Relaxed structures from a DFT study of these cases:
- an O vacancy with added H near the interface of amorphous SiO2 on amorphous InGaZnO4
- an O vacancy near the interface of amorphous SiO2 on amorphous InGaZnO4

They can include metastable forms and reference structures, such as a clean host or a free molecule. Learned potentials proposed many of the starting structures, and made any amorphous part.

A periodic cell (Ga20HIn20O149Si35Zn20, charge +3), relaxed in r2SCAN:
245
Lattice="11 0 0 0 11 0 0 0 26.3236" pbc="T T T"
Si 9.324 10.128 0.121
O 7.628 10.001 0.194
O 4.691 10.268 0.221
O 6.751 1.924 0.423
O 1.573 7.477 0.506
O 9.779 0.56 0.603
O 4.681 3.753 0.643
Zn 0.482 5.8 0.564
Ga 6.281 0.191 0.71
Zn 8.839 2.155 0.663
O 2.139 2.516 0.767
O 1.999 10.405 0.798
In 5.435 5.809 0.882
O 9.577 5.986 1.048
O 6.693 7.461 1.144
O 10.025 9.019 1.114
Ga 0.907 8.788 1.818
Zn 3.032 3.92 1.937
In 8.676 7.575 1.901
In 1.819 1.025 2.166
O 9.107 3.251 2.231
O 1.106 4.784 2.206
Zn 4.551 9.494 2.501
O 6.043 10.904 2.486
O 4.319 5.493 2.652
O 2.655 8.524 2.783
Ga 10.733 3.685 2.887
O 10.947 7.557 3.083
O 0.677 10.321 3.144
O 6.046 2.95 3.188
O 3.458 0.008 3.268
O 3.21 2.629 3.411
O 0.574 2.149 3.484
Zn 7.877 2.557 3.485
Zn 3.664 7.083 3.647
O 8.189 8.624 3.658
Ga 5.567 4.617 3.75
Zn 0.828 6 3.826
Zn 7.39 10.36 3.789
In 4.993 1.31 3.921
O 7.032 5.742 3.886
O 5.107 8.362 4.102
Ga 2.229 9.885 4.094
O 8.569 0.875 4.216
O 10.377 4.635 4.509
In 10.636 0.651 4.648
Zn 6.809 7.534 4.726
In 9.986 8.26 4.792
O 2.425 6.233 4.908
Ga 2.455 2.276 5.047
O 6.163 0.023 5.225
In 8.421 5.068 5.325
O 1.74 0.606 5.391
O 4.794 4.715 5.435
O 7.333 3.269 5.602
O 2.633 9.077 5.663
Zn 5.003 9.462 5.783
O 10.541 9.915 5.832
O 4.179 1.996 5.852
O 8.62 7.069 5.901
O 0.227 7.085 6.146
O 1.835 3.614 6.238
Ga 3.125 4.992 6.177
In 7.897 1.265 6.278
O 10.095 1.902 6.308
Zn 10.828 3.706 6.283
Ga 1.956 7.568 6.448
Ga 5.641 3.571 6.663
O 6.159 8.039 6.722
In 1.924 10.536 7.199
O 9.424 4.86 7.295
O 3.169 6.437 7.37
O 4.218 10.226 7.441
Ga 4.441 1.056 7.5
O 6.1 1.875 7.485
Ga 9.999 6.714 7.496
O 8.034 10.561 7.546
O 6.5 4.997 7.663
Zn 5.265 6.607 7.735
Zn 9.93 9.937 7.668
Ga 7.465 8.787 7.782
O 3.983 3.953 7.873
O 1.695 8.641 8.178
O 2.724 1.301 8.255
Zn 10.353 1.72 8.311
O 9.174 8.185 8.331
O 8.466 2.285 8.406
Ga 2.379 3.103 8.401
O 0.292 0.022 8.495
Ga 7.951 4.111 8.473
O 0.549 3.3 8.707
O 0.374 6.217 8.82
Ga 6.808 1.43 9.195
O 4.472 7.607 9.316
In 2.336 6.959 9.362
O 6.758 8.967 9.514
In 4.727 9.663 9.489
O 5.039 0.747 9.577
Ga 10.783 4.698 9.639
O 6.576 3.27 9.823
Zn 4.833 4.154 9.807
O 8.934 4.808 9.92
Zn 0.987 9.609 9.897
O 3.084 3.152 10.241
O 7.655 0.655 10.662
In 3.134 1.144 10.719
O 3.561 5.673 10.682
In 8.314 9.623 10.672
O 2.941 10.092 10.67
O 10.31 10.093 10.824
O 6.336 5.792 11.001
Ga 4.956 6.91 10.999
O 1.493 8.014 11.068
O 9.883 2.321 11.275
Ga 8.092 5.704 11.345
In 7.871 2.649 11.383
O 0.453 4.951 11.375
Zn 2.421 4.376 11.598
Ga 10.613 0.695 11.68
O 1.313 1.331 11.842
O 9.09 7.15 11.775
O 4.762 8.395 12.067
In 0.157 6.949 12.232
Zn 10.473 3.714 12.547
O 6.132 2.614 12.569
O 8.415 4.357 12.636
O 7.572 9.453 12.626
In 2.726 8.898 12.693
O 3.739 1.366 12.809
O 9.944 0.022 13.35
Si 5.212 1.554 13.4
O 2.08 6.801 13.377
Ga 5.786 9.205 13.443
O 5.979 0.141 13.537
Zn 7.958 0.181 13.542
O 2.253 4.058 13.475
Zn 8.572 8.021 13.507
O 10.484 8.372 13.692
In 1.856 1.696 13.838
O 1.399 10.213 13.784
O 10.895 2.583 14.085
O 0.091 5.441 14.146
Si 10.851 9.882 14.146
In 7.004 3.722 14.218
Si 1.89 5.446 14.248
O 8.246 1.986 14.285
O 4.099 9.329 14.404
O 6.781 7.993 14.516
O 5.232 2.423 14.81
O 6.224 5.401 14.892
Si 9.625 2.43 15.059
O 8.678 6.471 15.133
Si 9.925 5.432 15.334
H 4.473 2.672 15.372
Si 7.013 6.676 15.438
O 9.177 3.981 15.457
O 2.717 5.502 15.635
O 10.307 10.006 15.676
O 2.411 1.839 15.76
Si 4.133 9.681 16.015
O 5.402 10.666 16.219
O 9.916 1.512 16.327
O 10.836 5.749 16.562
O 2.797 10.381 16.582
O 7.92 10.868 16.57
Si 9.534 10.97 16.727
O 4.433 8.35 16.845
O 4.245 3.702 16.977
O 6.671 6.946 16.984
Si 2.512 0.918 17.079
Si 3.308 5.038 17.1
Si 6.486 0.238 17.269
O 6.242 1.85 17.398
Si 5.287 7.347 17.771
O 1.938 4.806 17.941
O 4.282 6.078 17.87
O 1.207 0.996 18.015
O 3.752 1.399 18.026
Si 4.877 2.554 17.977
Si 0.447 5.45 18.009
O 10.01 10.636 18.217
O 0.464 6.941 18.599
O 10.441 4.43 18.717
O 6.375 10.552 18.723
Si 0.012 0.633 19.035
O 5.768 8.024 19.166
O 10.086 1.91 19.392
O 5.265 3.201 19.391
O 2.564 7.93 19.831
Si 5.821 9.525 19.846
Si 10.289 3.401 19.951
Si 1.083 7.31 20.026
O 4.288 9.843 20.264
O 0.589 10.964 20.365
O 3.082 4.074 20.49
Si 4.662 3.9 20.712
O 0.647 3.374 20.816
O 9.029 3.916 20.83
O 0.154 8.393 20.761
O 5.276 5.386 20.911
O 1.162 5.934 20.852
Si 3.346 8.756 20.993
Si 1.722 4.478 21.241
O 6.652 9.665 21.221
Si 0.696 9.768 21.436
O 4.153 7.669 21.885
O 2.243 9.544 21.876
O 4.939 3.005 22.019
Si 5.086 6.385 22.171
Si 8.788 3.905 22.423
O 6.562 6.916 22.509
O 10.808 10.059 22.727
Si 6.694 10.326 22.73
O 6.004 0.792 22.764
O 7.473 3.051 22.753
O 1.96 4.542 22.822
O 8.986 8.079 22.87
Si 6.029 2.374 23.029
O 8.268 10.611 23.02
O 10.143 3.345 23.091
O 8.629 5.407 23.093
Si 7.966 6.898 23.268
O 4.427 5.505 23.395
Si 9.435 9.57 23.389
O 6.051 9.384 23.862
Si 2.972 5.014 23.968
O 5.616 2.72 24.564
Si 10.605 3.406 24.643
O 2.394 6.338 24.717
O 0.777 2.318 24.852
O 3.021 3.697 24.921
O 7.71 6.981 24.881
O 9.693 9.582 24.974
O 2.845 9.082 25.081
O 3.022 0.91 25.196
O 10.947 4.91 25.198
O 9.182 3.159 25.42
Si 2.271 2.355 25.475
In 6.253 8.441 25.632
In 8.741 5.254 25.665
Si 2.778 7.565 25.7
Si 3.121 10.45 25.933
Si 5.924 3.195 26.076
O 6.837 4.562 26.154
O 4.337 7.292 26.18

A periodic cell (Ga20HIn20O149Si35Zn20, charge +3), relaxed in r2SCAN:
245
Lattice="11 0 0 0 11 0 0 0 26.3236" pbc="T T T"
Si 9.305 10.117 0.116
O 7.611 9.988 0.21
O 4.711 10.278 0.203
O 6.757 1.928 0.432
O 9.76 0.564 0.54
Zn 0.48 5.831 0.548
O 1.573 7.505 0.502
Ga 6.288 0.198 0.724
Zn 8.849 2.168 0.668
O 4.689 3.752 0.654
O 2.192 2.527 0.792
O 2.029 10.421 0.826
In 5.426 5.808 0.857
O 9.571 6.037 1.015
O 6.652 7.48 1.148
O 10.022 9.049 1.146
Ga 0.926 8.811 1.819
In 8.639 7.596 1.879
Zn 3.063 3.924 1.97
In 1.893 1.041 2.2
O 9.122 3.312 2.204
O 1.14 4.811 2.182
Zn 4.614 9.486 2.544
O 6.073 10.899 2.504
O 4.358 5.496 2.67
O 2.725 8.527 2.78
Ga 10.764 3.707 2.852
O 0.009 7.588 3.095
O 6.061 2.955 3.198
O 0.731 10.313 3.182
O 3.513 0.014 3.316
O 0.566 2.147 3.405
O 3.232 2.636 3.472
Zn 7.909 2.614 3.469
Zn 3.72 7.087 3.657
O 8.199 8.617 3.654
Ga 5.621 4.632 3.761
Zn 0.893 6.026 3.791
Zn 7.469 10.382 3.783
O 7.082 5.756 3.907
In 5.058 1.306 3.97
Ga 2.29 9.858 4.096
O 8.606 0.932 4.182
O 5.145 8.364 4.169
O 10.444 4.678 4.479
In 10.684 0.681 4.62
Zn 6.856 7.539 4.768
In 10.011 8.284 4.78
O 2.46 6.265 4.924
Ga 2.556 2.268 5.137
O 6.261 0.016 5.25
In 8.488 5.082 5.345
O 1.754 0.636 5.439
O 4.856 4.715 5.457
O 7.407 3.292 5.571
O 2.642 9.108 5.699
Zn 5.087 9.48 5.827
O 10.237 10.017 5.806
O 4.252 1.962 5.921
O 8.666 7.075 5.918
In 8.003 1.297 6.248
Zn 10.928 3.773 6.218
Ga 3.194 5.049 6.17
O 0.258 7.189 6.182
O 10.21 1.975 6.25
O 1.945 3.639 6.313
Ga 1.996 7.594 6.499
Ga 5.741 3.596 6.692
O 6.211 8.052 6.797
In 2.071 10.593 7.245
O 9.563 4.878 7.298
O 3.164 6.431 7.422
O 6.232 1.913 7.481
Ga 10.02 6.767 7.503
O 4.285 10.24 7.479
Ga 4.59 1.071 7.613
O 6.643 5 7.666
Zn 9.935 10.035 7.703
Zn 5.355 6.571 7.818
O 7.946 10.694 7.763
O 4.159 4.005 7.945
Ga 7.487 8.835 7.863
Zn 10.54 1.819 8.247
O 1.764 8.694 8.221
O 2.844 1.377 8.347
O 8.644 2.264 8.318
O 9.219 8.271 8.326
O 0.374 0.076 8.438
Ga 2.527 3.199 8.414
Ga 8.061 4.054 8.497
O 0.708 3.37 8.809
O 0.383 6.329 8.893
Ga 7.105 1.244 9.093
In 2.333 7.039 9.442
O 4.478 7.544 9.361
In 4.821 9.634 9.544
O 5.197 0.723 9.55
Ga 10.807 4.76 9.629
O 6.803 8.859 9.601
O 6.822 3.149 9.798
Zn 5.127 4.006 9.873
O 8.968 4.938 9.869
Zn 1.001 9.673 9.863
O 3.304 3.272 10.29
O 2.993 10.169 10.597
O 7.764 0.532 10.678
In 3.23 1.222 10.704
In 8.378 9.499 10.779
O 10.348 10.119 10.773
O 6.19 5.637 10.895
O 3.264 5.983 11.134
Ga 4.904 6.885 11.071
O 9.831 2.349 11.203
O 1.488 8.161 11.173
Ga 7.991 5.61 11.322
O 0.414 4.991 11.403
In 7.793 2.46 11.541
Ga 10.61 0.75 11.614
Zn 2.339 4.284 11.58
O 1.331 1.393 11.755
O 8.966 7.111 11.781
O 4.802 8.471 12.011
In 0.076 7.012 12.144
O 5.917 2.552 12.428
Zn 10.323 3.748 12.489
H 2.658 6.424 12.502
O 8.29 4.307 12.616
In 2.78 9.285 12.582
O 7.627 9.384 12.713
O 3.676 1.123 12.838
O 9.918 0.034 13.273
O 2.086 6.629 13.323
Si 5.147 1.484 13.441
O 5.987 0.084 13.451
O 2.184 3.962 13.474
Ga 5.79 9.197 13.457
Zn 7.942 0.116 13.643
Zn 8.565 7.947 13.604
O 10.498 8.381 13.649
In 1.822 1.718 13.828
O 1.357 10.31 13.766
O 10.816 2.612 13.994
Si 10.816 9.915 14.091
O 8.193 1.997 14.165
O 0.043 5.456 14.184
In 6.71 3.595 14.272
Si 1.77 5.296 14.288
O 4.045 9.331 14.352
O 6.711 8.03 14.6
O 6.165 5.45 14.688
O 5.18 2.301 14.809
Si 9.555 2.449 14.976
O 8.606 6.476 15.131
O 9.1 3.972 15.432
Si 9.84 5.415 15.351
Si 6.912 6.648 15.414
O 10.241 10.009 15.61
O 2.578 5.472 15.654
O 2.058 1.853 15.805
Si 4.071 9.687 15.97
O 9.851 1.52 16.24
O 5.356 10.643 16.168
O 2.735 10.401 16.503
O 7.861 10.879 16.453
O 10.716 5.74 16.599
Si 9.472 10.987 16.659
O 4.375 8.343 16.779
O 4.194 3.762 16.989
O 6.53 6.801 16.965
Si 2.405 0.918 17.056
Si 3.2 5.022 17.126
Si 6.437 0.245 17.198
O 6.209 1.849 17.348
Si 5.178 7.33 17.742
O 3.696 1.404 17.922
Si 4.824 2.555 17.885
O 4.1 6.131 17.889
O 1.828 4.755 17.956
Si 0.353 5.434 18.035
O 1.181 0.893 18.104
O 9.908 10.649 18.157
O 0.416 6.929 18.611
O 6.371 10.542 18.651
O 10.333 4.441 18.758
Si 10.915 0.59 19.039
O 5.71 8.033 19.107
O 5.226 3.141 19.339
O 10.024 1.898 19.377
O 2.532 7.985 19.774
Si 5.8 9.536 19.785
Si 10.218 3.379 19.965
Si 1.096 7.282 20.015
O 4.275 9.878 20.216
O 0.387 10.886 20.392
O 3.045 3.883 20.518
Si 4.642 3.832 20.668
O 0.579 3.362 20.82
O 5.15 5.368 20.83
O 1.279 5.891 20.79
O 0.158 8.298 20.829
O 8.968 3.87 20.872
Si 3.326 8.793 20.939
Si 1.712 4.41 21.231
O 6.635 9.666 21.164
Si 0.65 9.713 21.456
O 4.135 7.691 21.819
O 2.227 9.584 21.826
O 5.02 3.003 21.996
Si 5.028 6.373 22.094
O 6.533 6.84 22.421
Si 8.78 3.862 22.47
Si 6.686 10.291 22.689
O 5.99 0.753 22.783
O 7.514 2.96 22.845
O 1.916 4.519 22.821
O 10.812 9.961 22.789
O 8.937 8.022 22.863
Si 6.038 2.336 23.046
O 8.264 10.562 22.986
O 10.165 3.349 23.112
O 8.582 5.363 23.14
O 4.374 5.518 23.34
Si 7.894 6.858 23.25
Si 9.403 9.503 23.393
O 6.053 9.317 23.802
Si 2.935 5.03 23.945
O 5.589 2.696 24.574
Si 10.62 3.424 24.663
O 2.367 6.366 24.69
O 0.787 2.337 24.9
O 3.015 3.734 24.93
O 7.613 6.957 24.858
O 9.625 9.5 24.987
O 2.844 9.106 25.084
O 3.03 0.93 25.209
O 10.956 4.935 25.197
O 9.197 3.185 25.438
Si 2.291 2.381 25.496
In 8.73 5.272 25.641
In 6.215 8.456 25.618
Si 2.767 7.582 25.682
Si 3.133 10.468 25.94
Si 5.923 3.19 26.076
O 6.835 4.556 26.144
O 4.322 7.288 26.158

A periodic cell (Ga20HIn20O149Si35Zn20, charge +3), relaxed in r2SCAN:
245
Lattice="11 0 0 0 11 0 0 0 26.3236" pbc="T T T"
Si 9.305 10.121 0.13
O 7.611 10.001 0.205
O 4.691 10.271 0.201
O 6.747 1.927 0.439
O 1.561 7.483 0.497
O 9.77 0.561 0.573
O 4.672 3.754 0.647
Zn 0.471 5.805 0.559
Ga 6.271 0.195 0.715
Zn 8.837 2.159 0.661
O 2.138 2.519 0.763
O 2.001 10.409 0.794
In 5.424 5.813 0.877
O 9.565 5.999 1.032
O 6.675 7.469 1.146
O 10.01 9.03 1.137
Ga 0.903 8.789 1.819
Zn 3.028 3.923 1.938
In 8.659 7.574 1.901
In 1.827 1.027 2.164
O 9.108 3.255 2.227
O 1.105 4.788 2.198
Zn 4.554 9.488 2.509
O 6.038 10.899 2.488
O 4.321 5.495 2.653
O 2.658 8.524 2.779
Ga 10.736 3.686 2.88
O 10.952 7.553 3.079
O 0.682 10.321 3.141
O 6.049 2.952 3.187
O 3.462 0.009 3.265
O 3.213 2.629 3.409
O 0.574 2.148 3.471
Zn 7.882 2.561 3.486
Zn 3.668 7.084 3.645
Ga 5.573 4.62 3.747
O 8.187 8.622 3.661
Zn 0.835 5.999 3.825
Zn 7.394 10.361 3.789
In 4.998 1.311 3.919
O 7.04 5.746 3.885
O 5.11 8.36 4.106
Ga 2.233 9.886 4.091
O 8.575 0.876 4.211
O 10.383 4.636 4.503
In 10.643 0.654 4.642
Zn 6.812 7.535 4.73
In 9.991 8.26 4.785
O 2.43 6.235 4.906
Ga 2.467 2.279 5.05
O 6.169 0.025 5.225
In 8.429 5.07 5.324
O 1.748 0.61 5.388
O 4.803 4.718 5.433
O 7.344 3.268 5.598
O 2.648 9.083 5.66
Zn 5.01 9.465 5.784
O 10.548 9.916 5.82
O 4.192 2.001 5.852
O 8.632 7.07 5.905
O 0.238 7.093 6.14
O 1.845 3.618 6.232
Ga 3.133 4.994 6.174
In 7.91 1.266 6.275
O 10.107 1.904 6.303
Zn 10.841 3.707 6.272
Ga 1.967 7.573 6.444
Ga 5.651 3.571 6.659
O 6.173 8.042 6.717
In 1.943 10.543 7.198
O 9.442 4.859 7.285
O 3.183 6.441 7.363
O 4.235 10.23 7.445
Ga 4.455 1.06 7.501
O 6.114 1.876 7.485
Ga 10.012 6.717 7.489
O 8.051 10.561 7.54
O 6.519 5 7.648
Zn 5.279 6.607 7.726
Zn 9.947 9.938 7.657
Ga 7.478 8.789 7.776
O 3.999 3.957 7.876
O 1.711 8.647 8.173
O 2.742 1.304 8.256
Zn 10.372 1.723 8.308
O 9.189 8.19 8.332
O 8.485 2.282 8.4
Ga 2.402 3.103 8.415
O 0.306 0.023 8.484
Ga 7.968 4.109 8.459
O 0.572 3.3 8.71
O 0.393 6.22 8.807
Ga 6.825 1.431 9.195
O 4.489 7.615 9.304
In 2.354 6.964 9.353
O 6.778 8.977 9.509
In 4.746 9.671 9.495
O 5.058 0.754 9.588
Ga 10.807 4.704 9.63
O 6.603 3.278 9.807
Zn 4.859 4.156 9.811
O 8.957 4.807 9.903
Zn 1.01 9.619 9.891
O 3.11 3.157 10.252
In 8.356 9.624 10.648
O 7.677 0.658 10.664
O 3.583 5.68 10.674
O 2.957 10.106 10.675
In 3.171 1.155 10.755
O 10.349 10.111 10.833
O 6.358 5.798 10.977
Ga 4.977 6.916 10.983
O 1.512 8.016 11.055
O 9.92 2.317 11.265
Ga 8.116 5.721 11.312
In 7.908 2.656 11.363
O 0.475 4.965 11.368
Zn 2.441 4.398 11.596
Ga 10.668 0.705 11.707
O 9.111 7.167 11.747
O 1.361 1.356 11.886
O 4.778 8.401 12.047
In 0.172 6.964 12.226
O 6.131 2.658 12.516
Zn 10.495 3.723 12.528
O 8.449 4.377 12.603
O 7.594 9.441 12.592
In 2.736 8.904 12.682
O 3.787 1.402 12.843
O 9.974 0.022 13.356
Si 5.285 1.566 13.382
O 2.09 6.807 13.373
Ga 5.806 9.211 13.414
O 6.022 0.139 13.494
Zn 7.999 0.179 13.481
O 2.266 4.081 13.479
Zn 8.58 8.021 13.493
O 10.481 8.363 13.701
O 1.413 10.17 13.786
In 1.922 1.815 13.864
O 10.91 2.608 14.07
O 8.273 1.996 14.224
In 7.042 3.762 14.164
O 0.098 5.455 14.152
Si 10.868 9.871 14.155
Si 1.888 5.465 14.259
O 4.113 9.347 14.373
O 6.791 8.027 14.518
O 5.364 2.416 14.805
O 6.221 5.43 14.824
Si 9.636 2.434 15.03
O 8.668 6.473 15.109
Si 9.918 5.44 15.324
O 9.171 3.985 15.433
Si 7.003 6.689 15.412
H 5.483 2.002 15.68
O 2.685 5.524 15.657
O 10.295 10.005 15.679
O 2.247 1.85 15.826
Si 4.121 9.694 15.98
O 5.386 10.693 16.186
O 9.903 1.518 16.307
O 10.796 5.77 16.571
O 2.784 10.386 16.551
O 7.896 10.901 16.559
Si 9.516 10.979 16.715
O 4.448 8.374 16.814
O 6.652 6.927 16.962
Si 2.45 0.899 17.096
O 4.184 3.735 17.06
Si 3.267 5.07 17.13
Si 6.462 0.24 17.256
O 6.139 1.862 17.303
Si 5.279 7.362 17.75
O 4.245 6.126 17.878
O 3.699 1.381 18.036
Si 4.794 2.559 17.996
O 1.894 4.865 17.974
Si 0.391 5.474 18.024
O 1.179 0.913 18.076
O 9.944 10.636 18.219
O 0.372 6.96 18.63
O 10.397 4.428 18.712
O 6.346 10.597 18.72
Si 10.95 0.605 19.064
O 5.777 8.053 19.134
O 10.047 1.907 19.393
O 5.27 3.119 19.422
O 2.516 7.968 19.798
Si 5.808 9.543 19.835
Si 10.258 3.399 19.948
Si 1.057 7.31 20.032
O 4.272 9.849 20.244
O 0.479 10.937 20.413
O 3.07 3.999 20.481
Si 4.651 3.856 20.719
O 0.62 3.372 20.804
O 9.004 3.916 20.836
O 1.204 5.919 20.82
O 0.138 8.357 20.827
O 5.24 5.357 20.887
Si 3.322 8.764 20.964
Si 1.72 4.453 21.223
O 6.643 9.682 21.205
Si 0.671 9.746 21.476
O 4.133 7.658 21.831
O 2.237 9.558 21.864
O 4.931 2.995 22.047
Si 5.063 6.374 22.136
Si 8.775 3.897 22.43
O 6.545 6.898 22.462
Si 6.694 10.318 22.725
O 6 0.78 22.785
O 7.47 3.03 22.765
O 1.952 4.532 22.805
O 10.818 10.017 22.793
O 8.959 8.061 22.869
Si 6.024 2.362 23.049
O 8.271 10.596 23.012
O 10.138 3.348 23.09
O 8.601 5.395 23.105
Si 7.928 6.887 23.259
O 4.408 5.513 23.375
Si 9.418 9.541 23.406
O 6.055 9.355 23.84
Si 2.957 5.018 23.954
O 5.613 2.713 24.581
Si 10.598 3.411 24.642
O 2.38 6.344 24.7
O 0.771 2.324 24.851
O 3.013 3.706 24.915
O 7.655 6.967 24.867
O 9.646 9.531 24.994
O 2.838 9.086 25.073
O 3.016 0.915 25.188
O 10.94 4.916 25.192
O 9.175 3.165 25.418
Si 2.267 2.361 25.471
In 6.231 8.449 25.634
In 8.727 5.26 25.651
Si 2.765 7.568 25.689
Si 3.116 10.454 25.924
Si 5.919 3.196 26.091
O 6.833 4.56 26.169
O 4.322 7.291 26.172

A periodic cell (Ga20HIn20O149Si35Zn20, charge +1), relaxed in r2SCAN:
245
Lattice="11 0 0 0 11 0 0 0 26.3236" pbc="T T T"
O 6.877 4.549 -0.001
Si 9.329 10.091 0.109
O 4.751 10.294 0.088
O 7.635 9.978 0.177
O 6.732 1.903 0.434
O 9.776 0.561 0.453
O 1.561 7.484 0.525
Zn 8.851 2.156 0.635
O 4.642 3.761 0.59
Zn 0.463 5.794 0.587
Ga 6.293 0.164 0.73
O 2.158 2.514 0.738
O 2.094 10.429 0.821
In 5.417 5.812 0.93
O 9.559 6.035 1.008
O 6.657 7.483 1.171
O 10.016 9.049 1.177
In 8.653 7.585 1.919
Ga 0.932 8.75 1.894
Zn 3.017 3.898 1.968
In 1.899 1.019 2.202
O 9.074 3.249 2.202
O 1.086 4.758 2.205
O 6.071 10.807 2.496
O 4.322 5.439 2.686
Zn 4.626 9.405 2.677
O 2.722 8.482 2.833
Ga 10.712 3.642 2.882
O 10.975 7.509 3.099
O 6.028 2.889 3.165
O 0.743 10.274 3.153
O 3.522 10.955 3.327
O 0.495 2.06 3.371
O 3.175 2.565 3.434
Zn 7.883 2.526 3.501
Zn 3.685 7.023 3.741
O 8.19 8.58 3.69
Ga 5.581 4.556 3.786
O 7.046 5.671 3.923
Zn 0.829 5.942 3.893
Zn 7.429 10.325 3.856
In 5.05 1.245 3.98
O 8.586 0.85 4.239
O 5.153 8.26 4.245
Ga 2.264 9.86 4.153
O 10.384 4.57 4.516
In 10.664 0.634 4.67
In 9.99 8.214 4.808
O 2.437 6.181 4.947
Zn 6.859 7.451 4.855
Ga 2.568 2.248 5.15
O 6.188 10.945 5.272
O 1.781 0.595 5.399
In 8.42 4.982 5.398
O 4.797 4.645 5.457
O 7.329 3.175 5.556
O 2.667 9.037 5.718
O 10.612 9.87 5.8
O 4.286 1.959 5.9
O 8.62 6.998 5.885
Zn 5.053 9.377 5.923
O 0.212 7.04 6.137
O 10.128 1.893 6.319
O 1.89 3.586 6.279
Zn 10.888 3.687 6.323
Ga 3.172 5.005 6.273
In 7.94 1.258 6.354
Ga 1.921 7.551 6.518
Ga 5.672 3.527 6.699
O 6.239 8.006 6.903
In 2.001 10.528 7.243
O 9.478 4.803 7.311
O 3.004 6.381 7.468
Ga 10.008 6.663 7.521
O 4.268 10.229 7.516
O 8.193 10.536 7.488
Ga 4.524 1.055 7.626
O 6.175 1.876 7.61
O 6.652 4.922 7.6
Zn 10.056 9.854 7.67
O 4.038 3.922 7.912
Ga 7.53 8.87 7.888
O 2.766 1.302 8.214
Zn 5.729 6.603 8.206
O 1.618 8.657 8.206
Zn 10.385 1.686 8.332
O 9.213 8.153 8.326
Ga 2.406 3.072 8.442
O 0.346 0.026 8.482
O 8.517 2.239 8.477
Ga 8.002 4.051 8.593
O 0.575 3.28 8.743
O 0.359 6.206 8.824
O 4.362 7.716 9.337
Ga 6.864 1.517 9.435
In 2.283 6.982 9.405
O 6.808 9.154 9.59
In 4.738 9.722 9.598
O 5.052 0.799 9.666
Ga 10.802 4.689 9.667
Zn 4.858 4.085 9.813
O 6.658 3.359 9.924
O 8.977 4.894 9.95
Zn 0.961 9.677 9.985
O 6.404 6.239 10.234
O 3.118 3.105 10.264
O 3.631 5.639 10.668
O 2.898 10.136 10.733
O 10.295 10.303 10.818
O 7.694 0.732 10.904
In 8.335 9.649 10.892
In 3.177 1.168 10.965
Ga 4.909 6.964 10.98
O 1.429 8.014 11.133
Ga 7.943 5.862 11.181
O 0.596 4.986 11.321
O 9.762 2.555 11.46
Zn 2.448 4.358 11.573
O 8.996 7.288 11.672
Ga 10.522 0.89 11.763
O 1.25 1.522 11.927
In 7.723 2.738 11.884
O 4.78 8.442 12.077
O 5.647 2.458 12.223
In 0.145 6.882 12.336
O 7.385 4.745 12.543
Zn 10.747 3.778 12.635
In 2.716 8.903 12.729
O 7.559 9.415 12.848
O 3.614 1.092 13.057
O 9.92 0.011 13.363
O 2.3 6.77 13.385
Si 5.124 1.565 13.513
O 2.276 4.086 13.499
In 5.433 4.431 13.48
Zn 8.528 7.855 13.539
Ga 5.761 9.199 13.538
Zn 7.911 0.199 13.647
O 10.234 5.456 13.634
O 5.94 0.147 13.66
O 10.436 8.353 13.71
O 1.377 10.171 13.78
In 1.83 1.787 13.976
O 8.223 2.072 13.976
Si 3.036 5.458 14.015
Si 10.828 9.87 14.132
O 10.859 2.621 14.177
O 6.588 7.657 14.42
O 4.082 9.221 14.499
O 5.16 2.648 14.68
Si 9.444 2.506 14.966
Si 9.775 5.391 15.18
O 6.376 5.186 15.375
O 8.646 6.582 15.413
O 9.069 3.988 15.532
O 3.283 5.6 15.612
Si 7.017 6.678 15.625
O 10.343 10.016 15.687
O 2.167 1.955 15.934
H 6.203 4.541 16.078
O 0.041 5.613 16.143
Si 4.056 9.666 16.08
O 9.666 1.519 16.223
O 5.363 10.589 16.284
O 7.876 10.708 16.497
O 2.741 10.458 16.555
Si 9.479 10.976 16.658
O 4.268 8.391 17.037
Si 2.462 0.967 17.142
O 4.482 3.761 17.096
Si 3.506 5.046 17.124
O 6.606 7.151 17.092
Si 6.5 0.163 17.257
O 6.304 1.768 17.401
O 2.026 4.784 17.727
Si 0.534 5.436 17.666
Si 5.215 7.431 17.911
O 3.764 1.416 18.021
Si 4.96 2.492 17.982
O 4.339 6.086 18.055
O 1.236 0.94 18.189
O 9.921 10.727 18.18
O 0.582 6.939 18.269
O 10.499 4.523 18.51
O 6.434 10.523 18.741
Si 10.908 0.687 19.046
O 10.049 2.035 19.304
O 5.733 8.058 19.312
O 5.349 3.047 19.454
O 2.594 8.079 19.593
Si 1.148 7.352 19.715
Si 10.302 3.545 19.789
Si 5.846 9.584 19.911
O 4.316 9.934 20.323
O 0.298 0.008 20.445
O 3.114 3.982 20.444
O 0.15 8.375 20.471
O 1.336 6.007 20.578
O 0.638 3.501 20.684
Si 4.692 3.817 20.703
O 9.08 4.077 20.729
O 5.268 5.326 20.879
Si 3.315 8.791 20.868
Si 1.765 4.551 21.104
Si 0.595 9.694 21.321
O 6.701 9.744 21.261
O 4.051 7.627 21.737
O 2.161 9.532 21.718
O 4.938 2.982 22.059
Si 5.017 6.378 22.085
Si 8.804 3.937 22.318
O 6.481 6.936 22.433
O 7.519 3.007 22.574
O 1.919 4.694 22.699
O 10.804 9.802 22.7
Si 6.732 10.338 22.791
O 6.049 0.802 22.885
O 8.895 8.017 22.868
Si 6.087 2.399 23.03
O 10.15 3.397 23.028
O 8.53 5.385 23.058
O 8.312 10.582 23.104
Si 7.847 6.862 23.249
O 4.373 5.542 23.342
Si 9.424 9.461 23.418
O 6.067 9.337 23.848
Si 2.918 5.047 23.906
O 5.752 2.854 24.551
Si 10.569 3.421 24.599
O 2.365 6.341 24.727
O 0.74 2.333 24.834
O 2.969 3.689 24.804
O 7.572 6.913 24.857
O 9.709 9.433 24.999
O 2.998 0.917 25.146
O 2.839 9.082 25.084
O 10.911 4.914 25.187
Si 2.247 2.361 25.443
O 9.136 3.16 25.354
In 8.713 5.258 25.656
Si 2.758 7.569 25.713
In 6.192 8.452 25.658
Si 3.153 10.468 25.91
Si 5.944 3.21 26.116
O 4.314 7.278 26.192
